Relaxed structures: P63/mmc Ti2GaN(10-10) on F-43m InSb(110)

3 cells of Ti2GaN(10-10) on 4 of InSb(110), with [1-210] along [1-10]; the film is strained by +2.8% and −1.4% in the plane and +0.2% along its normal. The learned potential PET-MAD placed the film on the substrate, for up to three pairs of terminations. DFT then relaxed up to 6 Å on each side of the interface, with the rest of the substrate held and the rest of the film rigid, and the same atoms of each slab alone.

The interface (30 Ga, 40 In, 30 N, 40 Sb and 60 Ti atoms), relaxed in r2SCAN+rVV10:
200
Lattice="9.2313 0 0 0 13.055 0 0 0 50.4" pbc="T T F"
Sb 0 5.098 7.229
Sb 4.616 5.098 7.229
Sb 0 11.625 7.229
Sb 4.616 11.625 7.229
In 2.305 3.734 8.047
In 6.92 3.734 8.047
In 2.305 10.262 8.047
In 6.92 10.262 8.047
In 0.006 6.472 9.73
In 4.622 6.472 9.73
In 0.006 13 9.73
In 4.622 13 9.73
Sb 2.314 1.583 9.825
Sb 6.93 1.583 9.825
Sb 2.314 8.11 9.825
Sb 6.93 8.11 9.825
In 2.308 3.264 12.099
In 6.923 3.264 12.099
Sb 0 4.896 12.099
Sb 4.616 4.896 12.099
In 2.308 9.791 12.099
In 6.923 9.791 12.099
Sb 0 11.423 12.099
Sb 4.616 11.423 12.099
In 0 0 14.407
In 4.616 0 14.407
Sb 2.308 1.632 14.407
Sb 6.923 1.632 14.407
In 0 6.528 14.407
In 4.616 6.528 14.407
Sb 2.308 8.159 14.407
Sb 6.923 8.159 14.407
In 2.308 3.264 16.715
In 6.923 3.264 16.715
Sb 0 4.896 16.715
Sb 4.616 4.896 16.715
In 2.308 9.791 16.715
In 6.923 9.791 16.715
Sb 0 11.423 16.715
Sb 4.616 11.423 16.715
In 0 0 19.022
In 4.616 0 19.022
Sb 2.308 1.632 19.022
Sb 6.923 1.632 19.022
In 0 6.528 19.022
In 4.616 6.528 19.022
Sb 2.308 8.159 19.022
Sb 6.923 8.159 19.022
In 2.308 3.264 21.33
In 6.923 3.264 21.33
Sb 0 4.896 21.33
Sb 4.616 4.896 21.33
In 2.308 9.791 21.33
In 6.923 9.791 21.33
Sb 0 11.423 21.33
Sb 4.616 11.423 21.33
In 0 0 23.638
In 4.616 0 23.638
Sb 2.308 1.632 23.638
Sb 6.923 1.632 23.638
In 0 6.528 23.638
In 4.616 6.528 23.638
Sb 2.308 8.159 23.638
Sb 6.923 8.159 23.638
In 2.304 3.582 25.714
Sb 0.105 11.32 25.845
Sb 4.496 11.319 25.843
In 6.927 3.311 25.91
In 6.917 9.881 25.877
Sb 4.704 5.043 26.104
Sb 9.146 5.054 26.107
In 2.301 9.545 26.056
In 0.258 0.116 27.887
In 4.308 0.113 27.886
Sb 2.284 2.094 28.13
Sb 6.899 1.457 28.195
Sb 2.338 7.757 28.212
Sb 6.923 8.349 28.195
In 4.829 6.171 28.893
In 9.044 6.183 28.912
Ga 0.675 11.265 29.923
Ga 3.88 11.268 29.932
Ga 6.885 11.302 30.078
Ti 2.277 0.537 30.424
Ti 5.425 0.527 30.542
Ti 8.359 0.524 30.542
Ti 5.354 9.015 30.451
Ti 8.419 9.033 30.468
Ti 2.273 9.136 30.522
N 0.712 1.594 31.31
N 3.84 1.595 31.311
N 6.891 7.963 31.35
N 6.892 1.64 31.413
N 0.765 8.033 31.356
N 3.781 8.025 31.358
Ti 5.339 6.889 32.149
Ti 2.275 2.634 32.171
Ti 5.344 2.668 32.237
Ti 8.439 2.667 32.237
Ti 2.275 6.941 32.206
Ti 8.442 6.891 32.15
Ga 2.275 11.341 32.252
Ga 5.337 11.318 32.3
Ga 8.444 11.32 32.297
Ti 0.742 0.383 33.047
Ti 3.808 0.383 33.047
Ga 0.78 4.784 33.012
Ga 3.769 4.784 33.011
Ga 6.894 4.79 33.035
Ti 6.889 9.192 33.043
Ti 6.891 0.39 33.095
Ti 0.722 9.2 33.077
Ti 3.829 9.198 33.076
N 2.275 1.531 33.895
N 5.347 1.534 33.921
N 8.434 1.534 33.921
N 2.275 8.048 33.903
N 5.352 8.026 33.884
N 8.429 8.027 33.885
Ti 0.744 2.658 34.786
Ti 3.806 2.658 34.786
Ti 6.89 2.668 34.805
Ti 0.733 6.915 34.784
Ti 3.818 6.914 34.784
Ti 6.891 6.92 34.774
Ga 0.735 11.321 34.822
Ga 3.816 11.321 34.822
Ga 6.891 11.312 34.823
Ti 2.275 0.385 35.625
Ti 5.348 0.385 35.632
Ti 8.432 0.385 35.633
Ga 2.275 4.789 35.587
Ga 5.346 4.788 35.59
Ga 8.435 4.789 35.59
Ti 2.276 9.191 35.626
Ti 5.356 9.187 35.626
Ti 8.426 9.187 35.626
N 0.735 1.523 36.498
N 3.812 1.523 36.498
N 6.889 1.523 36.498
N 0.737 8.05 36.497
N 3.814 8.05 36.497
N 6.892 8.05 36.497
Ti 2.273 2.646 37.361
Ti 5.35 2.646 37.361
Ti 8.427 2.646 37.361
Ti 2.277 6.924 37.361
Ti 5.354 6.924 37.361
Ti 8.431 6.924 37.361
Ga 2.275 11.314 37.37
Ga 5.352 11.314 37.37
Ga 8.429 11.314 37.37
Ti 0.737 0.371 38.203
Ti 3.814 0.371 38.203
Ti 6.891 0.371 38.203
Ga 0.738 4.786 38.237
Ga 3.815 4.786 38.237
Ga 6.892 4.786 38.237
Ti 0.738 9.198 38.202
Ti 3.815 9.198 38.202
Ti 6.892 9.198 38.202
N 2.274 1.486 39.064
N 5.351 1.486 39.064
N 8.428 1.486 39.064
N 2.277 8.086 39.063
N 5.354 8.086 39.063
N 8.431 8.086 39.063
Ti 0.733 2.634 39.91
Ti 3.811 2.634 39.91
Ti 6.888 2.634 39.91
Ti 0.738 6.935 39.909
Ti 3.815 6.935 39.909
Ti 6.892 6.935 39.909
Ga 0.741 11.315 40.071
Ga 3.818 11.315 40.071
Ga 6.895 11.315 40.071
Ga 2.278 4.787 40.7
Ga 5.355 4.787 40.7
Ga 8.432 4.787 40.7
Ti 2.276 0.416 40.803
Ti 5.353 0.416 40.803
Ti 8.43 0.416 40.803
Ti 2.277 9.154 40.805
Ti 5.354 9.154 40.805
Ti 8.431 9.154 40.805
N 0.738 1.489 41.726
N 3.815 1.489 41.726
N 6.892 1.489 41.726
N 0.738 8.078 41.727
N 3.815 8.078 41.727
N 6.893 8.078 41.727
Ti 2.276 2.667 42.342
Ti 5.353 2.667 42.342
Ti 8.43 2.667 42.342
Ti 2.281 6.899 42.341
Ti 5.358 6.899 42.341
Ti 8.435 6.899 42.341
Ga 0.743 4.783 43.181
Ga 3.82 4.783 43.181
Ga 6.897 4.783 43.181

The strained slab of P63/mmc Ti2GaN(10-10) alone (30 Ga, 30 N and 60 Ti atoms), relaxed in r2SCAN+rVV10:
120
Lattice="9.2313 0 0 0 13.055 0 0 0 26.88" pbc="T T F"
Ga 0.735 11.308 6.76
Ga 3.812 11.308 6.76
Ga 6.889 11.308 6.76
Ti 2.274 0.383 7.566
Ti 5.351 0.383 7.566
Ti 8.428 0.383 7.566
Ti 2.274 9.179 7.566
Ti 5.351 9.179 7.566
Ti 8.428 9.179 7.566
N 0.735 1.581 8.203
N 3.812 1.581 8.203
N 6.889 1.581 8.203
N 0.735 7.981 8.203
N 3.812 7.981 8.203
N 6.889 7.981 8.203
Ti 2.273 2.625 9.135
Ti 5.35 2.625 9.135
Ti 8.428 2.625 9.135
Ti 2.274 6.937 9.135
Ti 5.351 6.937 9.135
Ti 8.428 6.937 9.135
Ga 2.274 11.308 9.226
Ga 5.351 11.308 9.226
Ga 8.428 11.308 9.226
Ti 0.735 0.385 10.015
Ti 3.812 0.385 10.015
Ti 6.889 0.385 10.015
Ga 0.735 4.781 9.954
Ga 3.812 4.781 9.954
Ga 6.89 4.781 9.954
Ti 0.735 9.176 10.015
Ti 3.812 9.176 10.015
Ti 6.889 9.176 10.015
N 2.273 1.541 10.86
N 5.35 1.541 10.86
N 8.427 1.541 10.86
N 2.274 8.021 10.86
N 5.351 8.021 10.86
N 8.428 8.021 10.86
Ti 0.734 2.658 11.73
Ti 3.811 2.658 11.73
Ti 6.888 2.658 11.73
Ti 0.735 6.903 11.73
Ti 3.813 6.903 11.73
Ti 6.89 6.903 11.73
Ga 0.735 11.308 11.726
Ga 3.812 11.308 11.726
Ga 6.889 11.308 11.726
Ga 2.274 4.78 12.547
Ga 5.351 4.78 12.547
Ga 8.428 4.78 12.547
Ti 2.273 0.384 12.571
Ti 5.35 0.384 12.571
Ti 8.427 0.384 12.571
Ti 2.274 9.178 12.571
Ti 5.351 9.178 12.571
Ti 8.428 9.178 12.571
N 0.734 1.518 13.444
N 3.811 1.518 13.444
N 6.888 1.518 13.444
N 0.736 8.045 13.443
N 3.813 8.045 13.443
N 6.89 8.045 13.443
Ti 2.271 2.641 14.308
Ti 5.348 2.641 14.308
Ti 8.425 2.641 14.308
Ti 2.275 6.918 14.308
Ti 5.352 6.918 14.308
Ti 8.429 6.918 14.308
Ga 2.273 11.308 14.316
Ga 5.35 11.308 14.316
Ga 8.427 11.308 14.316
Ti 0.735 0.366 15.149
Ti 3.812 0.366 15.149
Ti 6.889 0.366 15.149
Ti 0.736 9.193 15.149
Ti 3.813 9.193 15.149
Ti 6.89 9.193 15.149
Ga 0.737 4.78 15.183
Ga 3.814 4.78 15.183
Ga 6.891 4.78 15.183
N 2.272 1.48 16.01
N 5.349 1.48 16.01
N 8.427 1.48 16.01
N 2.275 8.08 16.009
N 5.352 8.08 16.009
N 8.429 8.08 16.009
Ti 0.732 2.628 16.857
Ti 3.809 2.628 16.857
Ti 6.886 2.628 16.857
Ti 0.736 6.93 16.855
Ti 3.813 6.93 16.855
Ti 6.89 6.93 16.855
Ga 0.74 11.309 17.017
Ga 3.817 11.309 17.017
Ga 6.894 11.309 17.017
Ga 2.276 4.781 17.646
Ga 5.354 4.781 17.646
Ga 8.431 4.781 17.646
Ti 2.275 0.41 17.749
Ti 5.352 0.41 17.749
Ti 8.429 0.41 17.749
Ti 2.275 9.148 17.751
Ti 5.352 9.148 17.751
Ti 8.429 9.148 17.751
N 0.736 1.483 18.672
N 3.813 1.483 18.672
N 6.89 1.483 18.672
N 0.737 8.073 18.673
N 3.814 8.073 18.673
N 6.891 8.073 18.673
Ti 2.274 2.662 19.288
Ti 5.351 2.662 19.288
Ti 8.428 2.662 19.288
Ti 2.279 6.894 19.287
Ti 5.356 6.894 19.287
Ti 8.433 6.894 19.287
Ga 0.741 4.777 20.128
Ga 3.818 4.777 20.128
Ga 6.895 4.777 20.128
